Relaxed surfaces of MoWC2 (P-6m2)

Miller indices refer to the conventional cell with roughly a = 2.9 Å, c = 5.7 Å. A slab's termination, or an adsorbate's site, needn't be the most stable one. Unless it was free, the lattice is the bulk crystal's, which may come from another functional.

A (10-10) slab (6 C, 3 Mo and 3 W atoms), relaxed in RPBE with the first 6 atoms held:
12
Lattice="2.9314 0 0 0 5.6908 0 0 0 20.6635" pbc="T T F"
Mo 0 0 6.191
W 0 2.845 6.197
C 1.466 1.42 6.956
C 1.466 4.27 6.956
Mo 1.466 0 8.659
W 1.466 2.845 8.659
C 0 1.425 9.493
C 0 4.265 9.493
Mo 0 0 11.213
W 0 2.845 11.218
C 1.466 1.422 11.814
C 1.466 4.269 11.814

A (10-10) slab with N added as an adsorbate (12 C, 6 Mo, 1 N and 6 W atoms), relaxed in RPBE with the first 12 atoms held:
25
Lattice="-5.8627 0 0 -2.9314 -5.6908 0 0 0 20.6635" pbc="T T F"
C -7.328 -4.268 6.343
C -4.397 -4.268 6.343
C -4.397 -1.422 6.343
C -1.466 -1.422 6.343
W -5.863 -2.845 6.94
W -2.931 -2.845 6.94
Mo -2.931 0 6.944
Mo 0 0 6.944
C -5.863 -4.27 8.659
C -2.931 -4.27 8.659
C -5.863 -1.421 8.659
C -2.931 -1.421 8.659
Mo -4.397 -5.676 9.488
W -7.328 -2.86 9.497
W -4.397 -2.845 9.497
Mo -4.397 -0.001 9.509
C -1.466 -1.418 11.138
C -7.328 -4.256 11.232
C -4.397 -4.286 11.216
C -4.397 -1.423 11.199
Mo -5.866 -5.683 11.968
Mo -2.928 -5.683 11.968
W -5.839 -2.856 11.958
W -2.955 -2.856 11.958
N -1.466 -1.468 12.698

A (10-10) slab with N added as an adsorbate (12 C, 6 Mo, 1 N and 6 W atoms), relaxed in RPBE with the first 12 atoms held:
25
Lattice="-5.8627 0 0 -2.9314 -5.6908 0 0 0 20.6635" pbc="T T F"
C -7.328 -4.268 6.343
C -4.397 -4.268 6.343
C -4.397 -1.422 6.343
C -1.466 -1.422 6.343
W -5.863 -2.845 6.94
W -2.931 -2.845 6.94
Mo -2.931 0 6.944
Mo 0 0 6.944
C -5.863 -4.27 8.659
C -2.931 -4.27 8.659
C -5.863 -1.421 8.659
C -2.931 -1.421 8.659
Mo -4.397 -5.685 9.485
W -4.397 -2.845 9.504
W -1.466 -2.845 9.5
Mo -4.397 -0.006 9.485
C -7.328 -4.309 11.143
C -1.466 -1.382 11.143
C -4.397 -4.256 11.246
C -4.397 -1.435 11.246
Mo -2.931 0 11.937
Mo 0 0 11.937
W -5.905 -2.845 12.054
W -2.889 -2.845 12.054
N -1.466 -2.845 13.382
